Relaxed surfaces of V2Nb3Ta3Ge8Ir8 (Pmm2)

Miller indices refer to the conventional cell with roughly a = 4.2 Å, b = 4.2 Å, c = 23.7 Å. A slab's termination, or an adsorbate's site, needn't be the most stable one. Unless it was free, the lattice is the bulk crystal's, which may come from another functional.

A (104) slab (24 Ge, 24 Ir, 9 Nb, 9 Ta and 6 V atoms), relaxed in r2SCAN with the first 24 atoms held:
72
Lattice="4.2029 0 0 0 29.0849 0 0 0 23.6211" pbc="T T F"
Nb 0 2.251 10.88
Nb 2.101 5.923 10.905
Nb 0 9.601 10.935
V 2.101 27.743 10.91
Ta 2.101 13.278 10.964
Ta 0 16.954 10.994
Ta 2.101 20.626 11.019
V 0 24.217 10.988
Ir 2.101 3.477 11.748
Ir 0 28.888 11.721
Ir 0 7.156 11.779
Ir 2.101 10.838 11.811
Ir 0 14.509 11.837
Ir 2.101 25.372 11.806
Ir 2.101 18.184 11.865
Ir 0 21.852 11.888
Ge 2.101 1.023 12.585
Ge 0 4.711 12.622
Ge 0 26.512 12.613
Ge 2.101 8.387 12.651
Ge 0 12.064 12.68
Ge 2.101 15.738 12.707
Ge 0 19.422 12.741
Ge 2.101 23.018 12.714
Nb 0 4.699 7.514
Nb 2.101 8.386 7.548
Nb 0 12.064 7.568
Ta 2.101 15.733 7.609
Ta 0 19.39 7.624
Ta 2.101 23.029 7.643
V 2.101 1.059 7.729
V 0 26.586 7.781
Ir 0 2.25 8.283
Ir 2.101 5.93 8.283
Ir 0 9.615 8.317
Ir 2.101 13.292 8.351
Ir 0 16.953 8.372
Ir 2.101 20.605 8.395
Ir 0 24.23 8.449
Ir 2.101 27.764 8.409
Ge 2.101 3.485 9.118
Ge 0 7.161 9.151
Ge 2.101 10.84 9.183
Ge 0 14.509 9.227
Ge 0 28.939 9.151
Ge 2.101 18.173 9.259
Ge 0 21.824 9.296
Ge 2.101 25.393 9.268
Nb 2.101 3.483 14.382
Nb 0 7.156 14.413
Ta 2.101 10.831 14.439
V 2.101 25.345 14.388
Nb 0 28.919 14.353
Ta 0 14.514 14.471
Ta 2.101 18.193 14.485
V 0 21.809 14.459
Ir 2.101 1.043 15.132
Ir 0 26.484 15.104
Ir 0 4.707 15.161
Ir 2.101 8.385 15.185
Ir 0 12.061 15.211
Ir 2.101 15.745 15.24
Ir 0 19.449 15.225
Ir 2.101 22.992 15.151
Ge 0 2.265 15.814
Ge 2.101 5.927 15.832
Ge 0 24.134 15.776
Ge 2.101 27.678 15.77
Ge 0 9.606 15.862
Ge 2.101 13.286 15.89
Ge 0 16.989 15.909
Ge 2.101 20.643 15.86

A (014) slab (24 Ge, 24 Ir, 9 Nb, 9 Ta and 6 V atoms), relaxed in r2SCAN with the first 24 atoms held:
72
Lattice="4.2029 0 0 0 29.0847 0 0 0 23.6227" pbc="T T F"
Ge 0 2.573 10.907
Ge 2.101 20.698 10.945
Ge 0 24.374 10.917
Ge 2.101 28.061 10.88
Ge 2.101 6.067 11.008
Ge 0 9.663 11.036
Ge 2.101 13.347 11.002
Ge 0 17.021 10.974
Ir 2.101 1.412 11.73
Ir 0 4.927 11.815
Ir 2.101 15.79 11.846
Ir 0 19.462 11.821
Ir 2.101 23.143 11.788
Ir 0 26.822 11.757
Ir 2.101 8.447 11.897
Ir 0 12.115 11.874
Nb 0 0.178 12.604
V 2.101 3.771 12.634
Nb 2.101 25.591 12.629
V 0 7.297 12.712
Ta 2.101 10.888 12.743
Ta 0 14.56 12.718
Ta 2.101 18.236 12.689
Nb 0 21.913 12.66
Ge 0 21.921 7.734
Ge 2.101 25.621 7.716
Ge 0 0.194 7.765
Ge 2.101 3.683 7.844
Ge 0 7.232 7.85
Ge 2.101 10.905 7.81
Ge 0 14.571 7.789
Ge 2.101 18.242 7.763
Ir 0 17.015 8.438
Ir 2.101 20.698 8.408
Ir 0 24.381 8.376
Ir 2.101 28.088 8.395
Ir 0 2.544 8.469
Ir 2.101 6.039 8.519
Ir 0 9.68 8.496
Ir 2.101 13.346 8.47
Nb 0 26.828 9.136
V 2.101 1.359 9.166
V 0 4.897 9.232
Ta 0 12.123 9.243
Ta 2.101 15.795 9.214
Nb 0 19.471 9.18
Nb 2.101 23.15 9.15
Ta 2.101 8.469 9.273
Ge 2.101 1.381 14.344
Ge 0 4.954 14.356
Ge 0 19.467 14.423
Ge 2.101 23.139 14.409
Ge 0 26.806 14.384
Ge 2.101 8.501 14.47
Ge 0 12.123 14.49
Ge 2.101 15.795 14.452
Ir 0 0.162 15.224
Ir 2.101 3.798 15.158
Ir 0 7.33 15.212
Ir 2.101 10.899 15.336
Ir 0 14.569 15.342
Ir 2.101 18.236 15.313
Ir 0 21.905 15.289
Ir 2.101 25.578 15.251
V 2.101 6.149 15.832
V 0 9.704 15.906
Nb 0 2.588 15.983
Ta 2.101 20.685 16.042
Nb 0 24.356 16.029
Nb 2.101 28.023 15.995
Ta 2.101 13.342 16.099
Ta 0 17.018 16.078

A (013) slab (24 Ge, 24 Ir, 9 Nb, 9 Ta and 6 V atoms), relaxed in r2SCAN with the first 28 atoms held:
72
Lattice="4.2029 0 0 0 26.8751 0 0 0 26.8681" pbc="T T F"
Ir 0 5.661 11.33
Nb 0 0.85 11.506
Ge 2.101 14.115 11.598
Ir 2.101 9.142 11.861
V 2.101 4.41 11.995
Ge 0 17.763 12.04
Ir 0 12.782 12.306
V 0 7.897 12.522
Ge 2.101 21.414 12.48
Ir 2.101 16.431 12.747
Ge 0 25.063 12.921
Ta 2.101 11.455 13.011
Ir 0 20.076 13.191
Ge 2.101 1.85 13.355
Ta 0 15.099 13.455
Ir 2.101 23.732 13.628
Ge 0 5.414 13.841
Ta 2.101 18.75 13.895
Ir 0 0.509 14.067
Nb 0 22.4 14.335
Ge 2.101 8.866 14.387
Ir 2.101 4.157 14.509
Nb 2.101 26.052 14.775
Ge 0 12.429 14.873
Ir 0 7.633 15.042
Nb 0 2.822 15.218
Ge 2.101 16.087 15.309
Ir 2.101 11.113 15.572
Ge 0 8.258 7.704
Ge 2.101 11.999 8.134
Ir 2.101 7.024 8.301
Ir 0 10.677 8.644
Ge 0 15.683 8.576
V 0 5.816 8.972
Ge 2.101 19.352 9.019
Ir 2.101 14.365 9.082
Ta 2.101 9.359 9.232
Ir 0 18.043 9.523
Ge 0 23.027 9.461
Ta 0 13.048 9.69
Ge 2.101 26.706 9.945
Ir 2.101 21.723 9.964
Ge 0 3.419 10.143
Ta 2.101 16.726 10.129
Ir 0 25.398 10.419
Nb 0 20.398 10.567
Ge 2.101 6.877 10.754
Ir 2.101 2.21 10.889
Nb 2.101 24.06 11.014
Ge 0 10.443 11.162
V 2.101 6.381 15.648
Ge 0 19.745 15.775
Ir 0 14.751 16.057
V 0 9.878 16.183
Ge 2.101 23.396 16.23
Ir 2.101 18.412 16.492
Ge 0 0.161 16.678
Ta 2.101 13.382 16.729
Ir 0 22.061 16.942
Ge 2.101 3.797 17.1
Ta 0 17.08 17.073
Ir 2.101 25.712 17.371
Ge 0 7.326 17.533
Ta 2.101 20.746 17.524
Ir 0 2.48 17.807
Nb 0 24.395 17.989
Ir 2.101 6.099 18.161
Ge 2.101 11.091 18.225
Nb 2.101 1.167 18.426
Ir 0 9.573 18.513
Nb 0 4.809 18.861
V 2.101 8.45 19.019

A (103) slab (24 Ge, 24 Ir, 9 Nb, 9 Ta and 6 V atoms), relaxed in r2SCAN with the first 28 atoms held:
72
Lattice="4.2029 0 0 0 26.8752 0 0 0 26.8678" pbc="T T F"
Ir 0 2.745 11.293
Ge 0 7.727 11.56
Ta 2.101 21.336 11.651
Ir 2.101 26.143 11.826
Ge 2.101 4.065 11.994
Ta 0 17.691 12.094
Ir 0 22.663 12.356
Ge 0 0.502 12.481
Ta 2.101 14.041 12.535
Ir 2.101 19.022 12.802
Nb 0 10.39 12.975
Ge 2.101 23.925 13.027
Ir 0 15.373 13.243
Nb 2.101 6.739 13.415
Ge 0 20.361 13.513
Ir 2.101 11.729 13.686
Nb 0 3.093 13.858
Ge 2.101 16.703 13.949
Ir 0 8.073 14.124
V 2.101 26.409 14.346
Ge 0 13.056 14.391
Ir 2.101 4.42 14.563
Ge 2.101 9.405 14.831
V 0 22.922 14.873
Ir 0 0.773 15.005
Ge 0 5.756 15.272
Ta 2.101 19.364 15.363
Ir 2.101 24.172 15.537
V 0 26.832 7.732
Ta 2.101 23.275 7.996
Ir 2.101 1.081 8.303
Ta 0 19.664 8.436
Ir 0 24.552 8.683
Ge 0 2.423 8.773
Ta 2.101 16.038 8.893
Ir 2.101 20.966 9.057
Nb 0 12.39 9.328
Ge 2.101 25.771 9.356
Ir 0 17.347 9.497
Nb 2.101 8.724 9.798
Ge 0 22.278 9.79
Ir 2.101 13.714 9.94
Nb 0 5.03 10.145
Ge 2.101 18.668 10.215
Ir 0 10.056 10.382
V 2.101 1.509 10.679
Ge 0 15.034 10.655
Ir 2.101 6.38 10.809
Ge 2.101 11.387 11.08
V 0 24.884 11.219
Ge 2.101 2.077 15.711
Ta 0 15.699 15.857
Ir 0 20.719 15.973
Ge 0 25.392 16.097
Ta 2.101 12.033 16.302
Ir 2.101 17.037 16.441
Ge 2.101 21.93 16.721
Nb 0 8.366 16.751
Ir 0 13.36 16.899
Ge 0 18.344 16.923
Nb 2.101 4.685 17.186
Ir 2.101 9.689 17.344
Ge 2.101 14.667 17.407
Nb 0 0.999 17.646
Ir 0 6 17.792
Ge 0 10.996 17.855
V 2.101 24.322 17.914
Ir 2.101 2.306 18.231
Ge 2.101 7.315 18.292
Ir 0 25.506 18.54
Ge 0 3.634 18.736
Ge 2.101 26.743 19.132

A (103) slab (24 Ge, 24 Ir, 9 Nb, 9 Ta and 6 V atoms), relaxed in r2SCAN with the first 28 atoms held:
72
Lattice="4.2029 0 0 0 26.8752 0 0 0 26.8678" pbc="T T F"
Ir 0 2.745 11.293
Ge 0 7.727 11.56
Ta 2.101 21.336 11.651
Ir 2.101 26.143 11.826
Ge 2.101 4.065 11.994
Ta 0 17.691 12.094
Ir 0 22.663 12.356
Ge 0 0.502 12.481
Ta 2.101 14.041 12.535
Ir 2.101 19.022 12.802
Nb 0 10.39 12.975
Ge 2.101 23.925 13.027
Ir 0 15.373 13.243
Nb 2.101 6.739 13.415
Ge 0 20.361 13.513
Ir 2.101 11.729 13.686
Nb 0 3.093 13.858
Ge 2.101 16.703 13.949
Ir 0 8.073 14.124
V 2.101 26.409 14.346
Ge 0 13.056 14.391
Ir 2.101 4.42 14.563
Ge 2.101 9.405 14.831
V 0 22.922 14.873
Ir 0 0.773 15.005
Ge 0 5.756 15.272
Ta 2.101 19.364 15.363
Ir 2.101 24.172 15.537
V 0 26.87 7.758
Ta 2.101 23.289 7.999
Ir 2.101 1.117 8.322
Ta 0 19.671 8.439
Ge 0 2.528 8.732
Ir 0 24.565 8.685
Ta 2.101 16.041 8.893
Ir 2.101 20.974 9.059
Nb 0 12.391 9.327
Ge 2.101 25.789 9.349
Ir 0 17.351 9.498
Nb 2.101 8.723 9.799
Ge 0 22.289 9.788
Ir 2.101 13.717 9.943
Nb 0 5.022 10.14
Ge 2.101 18.672 10.213
Ir 0 10.06 10.386
V 2.101 1.514 10.676
Ge 0 15.036 10.653
Ir 2.101 6.386 10.815
Ge 2.101 11.388 11.078
V 0 24.889 11.217
Ge 2.101 2.077 15.709
Ta 0 15.699 15.855
Ir 0 20.718 15.977
Ge 0 25.392 16.107
Ta 2.101 12.032 16.298
Ir 2.101 17.037 16.443
Nb 0 8.366 16.747
Ge 2.101 21.929 16.716
Ir 0 13.361 16.901
Ge 0 18.344 16.924
Nb 2.101 4.688 17.182
Ir 2.101 9.69 17.346
Ge 2.101 14.667 17.407
Nb 0 1 17.645
Ir 0 6.003 17.794
Ge 0 10.996 17.855
V 2.101 24.323 17.903
Ir 2.101 2.313 18.231
Ge 2.101 7.316 18.293
Ir 0 25.517 18.558
Ge 0 3.634 18.734
Ge 2.101 26.757 19.141

A (010) slab (48 Ge, 48 Ir, 18 Nb, 18 Ta and 12 V atoms), relaxed in r2SCAN:
144
Lattice="4.2029 0 0 0 47.4677 0 0 0 27.5086" pbc="T T F"
Ge 0 3.114 7.391
Ge 0 8.925 7.475
Nb 0 11.816 7.527
Ge 0 14.82 7.47
Nb 0 17.781 7.506
Ta 0 5.877 7.582
Ir 2.101 7.383 7.63
Ir 2.101 13.325 7.612
Ir 2.101 1.539 7.697
Ir 2.101 19.293 7.708
V 0 0.289 7.805
Ge 0 20.594 7.785
Ge 2.101 29.736 9.313
Ge 2.101 23.799 9.44
Ta 2.101 32.609 9.417
Ge 2.101 35.669 9.404
V 2.101 20.969 9.511
Ta 2.101 26.64 9.455
Ir 0 28.127 9.517
Ir 0 34.121 9.506
Nb 2.101 38.711 9.478
Ge 2.101 0.013 9.647
Ta 2.101 8.952 9.596
Ir 0 10.472 9.642
Nb 2.101 14.902 9.564
Ir 0 16.427 9.595
Ir 0 22.348 9.58
Ir 0 40.221 9.635
Ge 2.101 41.725 9.596
Ta 2.101 3.013 9.664
Ir 0 4.536 9.696
Ge 2.101 5.988 9.678
Ge 2.101 11.927 9.657
Ge 2.101 17.887 9.674
Ir 0 46.138 9.683
V 2.101 44.715 9.756
Ge 0 26.699 11.546
Ta 0 29.71 11.462
Ir 2.101 31.249 11.514
Ge 0 32.712 11.535
Nb 0 35.724 11.471
Ir 2.101 37.263 11.521
Ge 0 20.935 11.615
V 0 23.819 11.557
Ir 2.101 25.262 11.553
Ge 0 38.728 11.597
Nb 0 41.776 11.625
Ir 2.101 13.451 11.741
Ge 0 14.956 11.718
Nb 0 17.981 11.687
Ir 2.101 19.51 11.667
Ir 2.101 43.311 11.715
V 0 0.078 11.77
Ir 2.101 1.479 11.761
Ge 0 2.972 11.773
Ta 0 6.004 11.795
Ir 2.101 7.492 11.766
Ge 0 8.992 11.762
Nb 0 11.964 11.765
Ge 0 44.705 11.756
Ge 2.101 23.786 13.644
Ir 0 28.225 13.62
Ge 2.101 29.734 13.612
Ta 2.101 32.728 13.633
Ir 0 34.215 13.619
Ge 2.101 35.726 13.621
V 2.101 20.967 13.675
Ir 0 22.391 13.669
Ta 2.101 26.736 13.653
Nb 2.101 38.718 13.683
Ir 0 40.222 13.709
Ge 2.101 41.738 13.745
Nb 2.101 14.984 13.826
Ir 0 16.488 13.8
Ge 2.101 18.004 13.764
V 2.101 44.701 13.834
Ir 0 46.125 13.84
Ge 2.101 0.052 13.865
Ta 2.101 3.002 13.856
Ir 0 4.491 13.889
Ge 2.101 6 13.896
Ta 2.101 8.994 13.876
Ir 0 10.481 13.89
Ge 2.101 11.992 13.888
V 0 23.812 15.739
Ir 2.101 25.213 15.747
Ge 0 26.706 15.735
Ta 0 29.738 15.714
Ir 2.101 31.226 15.742
Ge 0 32.726 15.746
Nb 0 35.698 15.744
Ir 2.101 19.577 15.794
Ge 0 20.971 15.753
Ir 2.101 37.185 15.768
Ge 0 38.69 15.791
Nb 0 41.715 15.822
Ir 2.101 43.244 15.842
Ge 0 14.994 15.911
Nb 0 18.042 15.884
Ge 0 44.669 15.893
V 0 0.085 15.952
Ir 2.101 1.529 15.956
Ge 0 2.965 15.963
Ta 0 5.976 16.047
Ir 2.101 7.515 15.995
Ge 0 8.979 15.974
Nb 0 11.99 16.038
Ir 2.101 13.529 15.988
V 2.101 20.981 17.752
Ir 0 22.404 17.825
Ta 2.101 26.747 17.845
Ir 0 28.27 17.813
Ge 2.101 29.722 17.83
Ge 2.101 41.621 17.835
Ir 0 16.487 17.873
Ge 2.101 17.991 17.913
Ge 2.101 23.747 17.862
Ta 2.101 32.686 17.913
Ir 0 34.206 17.867
Ge 2.101 35.66 17.852
Nb 2.101 38.635 17.944
Ir 0 40.161 17.913
Ir 0 46.082 17.928
Ir 0 4.393 17.992
Ir 0 10.387 18.003
Nb 2.101 14.977 18.031
V 2.101 44.702 17.997
Ge 2.101 0.066 18.069
Ta 2.101 2.906 18.053
Ta 2.101 8.876 18.092
Ge 2.101 11.936 18.105
Ge 2.101 6.002 18.195
V 0 24.022 19.704
Ge 0 44.328 19.723
Ir 2.101 25.273 19.812
Ir 2.101 43.027 19.801
Ta 0 29.611 19.927
Ir 2.101 31.116 19.878
Ir 2.101 37.059 19.897
Ge 0 32.659 20.033
Nb 0 35.55 19.981
Ge 0 38.554 20.039
Nb 0 41.515 20.002
Ge 0 26.848 20.118

A (100) slab (48 Ge, 48 Ir, 18 Nb, 18 Ta and 12 V atoms), relaxed in r2SCAN with the first 72 atoms held:
144
Lattice="4.2029 0 0 0 47.4677 0 0 0 27.5088" pbc="T T F"
Ge 2.101 0.008 11.653
V 2.101 2.821 11.653
Ir 0 4.224 11.653
Ge 2.101 5.72 11.653
Nb 2.101 8.747 11.653
Ir 0 10.258 11.653
Ge 2.101 11.766 11.653
Ta 2.101 14.783 11.653
Ir 0 16.292 11.653
Ge 2.101 17.798 11.653
Ta 2.101 20.81 11.653
Ir 0 22.314 11.653
Ge 2.101 23.742 11.653
V 2.101 26.555 11.653
Ir 0 27.958 11.653
Ge 2.101 29.454 11.653
Nb 2.101 32.481 11.653
Ir 0 33.992 11.653
Ge 2.101 35.5 11.653
Ta 2.101 38.516 11.653
Ir 0 40.026 11.653
Ge 2.101 41.531 11.653
Ta 2.101 44.544 11.653
Ir 0 46.047 11.653
Ir 2.101 1.404 13.754
Ge 0 2.801 13.754
Nb 0 5.736 13.754
Ir 2.101 7.238 13.754
Ge 0 8.75 13.754
Nb 0 11.766 13.754
Ir 2.101 13.281 13.754
Ge 0 14.784 13.754
Ta 0 17.8 13.754
Ir 2.101 19.307 13.754
Ge 0 20.824 13.754
V 0 23.723 13.754
Ir 2.101 25.138 13.754
Ge 0 26.535 13.754
Nb 0 29.47 13.754
Ir 2.101 30.972 13.754
Ge 0 32.484 13.754
Nb 0 35.5 13.754
Ir 2.101 37.015 13.754
Ge 0 38.518 13.754
Ta 0 41.534 13.754
Ir 2.101 43.041 13.754
Ge 0 44.557 13.754
V 0 47.457 13.754
Ge 2.101 0.008 15.856
V 2.101 2.821 15.856
Ir 0 4.224 15.856
Ge 2.101 5.72 15.856
Nb 2.101 8.747 15.856
Ir 0 10.258 15.856
Ge 2.101 11.766 15.856
Ta 2.101 14.783 15.856
Ir 0 16.292 15.856
Ge 2.101 17.798 15.856
Ta 2.101 20.81 15.856
Ir 0 22.314 15.856
Ge 2.101 23.742 15.856
V 2.101 26.555 15.856
Ir 0 27.958 15.856
Ge 2.101 29.454 15.856
Nb 2.101 32.481 15.856
Ir 0 33.992 15.856
Ge 2.101 35.5 15.856
Ta 2.101 38.516 15.856
Ir 0 40.026 15.856
Ge 2.101 41.531 15.856
Ta 2.101 44.544 15.856
Ir 0 46.047 15.856
Ge 2.101 5.855 7.335
Ge 2.101 11.856 7.297
Ge 2.101 17.862 7.321
Nb 2.101 8.726 7.462
Ir 0 10.237 7.537
Ta 2.101 14.684 7.463
Ir 0 16.205 7.521
Ta 2.101 20.698 7.528
Ir 0 4.292 7.602
Ir 0 22.158 7.625
V 2.101 3.073 7.674
Ge 2.101 46.726 8.276
Ir 2.101 1.39 9.529
Nb 0 5.798 9.548
Ir 2.101 7.314 9.549
Ge 0 8.785 9.542
Nb 0 11.763 9.49
Ir 2.101 13.322 9.545
Ta 0 17.76 9.478
Ge 0 26.543 9.485
Ge 0 32.441 9.517
Ge 0 38.494 9.474
Ge 0 2.781 9.566
Ge 0 14.775 9.554
Ir 2.101 19.317 9.571
Ge 0 20.783 9.633
V 0 23.754 9.599
Nb 0 29.414 9.576
Nb 0 35.435 9.582
Ta 0 41.375 9.55
Ge 0 44.332 9.626
V 0 47.419 9.584
Ir 2.101 25.122 9.66
Ir 2.101 30.91 9.682
Ir 2.101 36.953 9.68
Ir 2.101 42.914 9.661
Ir 2.101 1.388 17.849
Ir 2.101 7.176 17.827
Ir 2.101 13.219 17.829
Ir 2.101 19.18 17.848
V 0 0.02 17.91
Nb 0 5.681 17.933
Nb 0 11.702 17.927
Ge 0 20.598 17.883
V 0 23.685 17.924
Ge 0 26.515 17.943
Ir 2.101 43.051 17.938
Ge 0 44.516 17.876
Ge 0 2.81 18.024
Ge 0 8.708 17.992
Ge 0 14.76 18.035
Ta 0 17.641 17.959
Ir 2.101 25.124 17.98
Nb 0 29.532 17.961
Ir 2.101 31.048 17.959
Ge 0 32.519 17.967
Nb 0 35.496 18.019
Ir 2.101 37.056 17.964
Ge 0 38.509 17.954
Ta 0 41.493 18.031
Ge 2.101 22.992 19.233
V 2.101 26.807 19.835
Ir 0 28.025 19.907
Ir 0 45.891 19.884
Nb 2.101 32.46 20.046
Ir 0 33.97 19.972
Ta 2.101 38.418 20.046
Ir 0 39.939 19.988
Ta 2.101 44.432 19.981
Ge 2.101 29.589 20.174
Ge 2.101 35.589 20.212
Ge 2.101 41.596 20.188
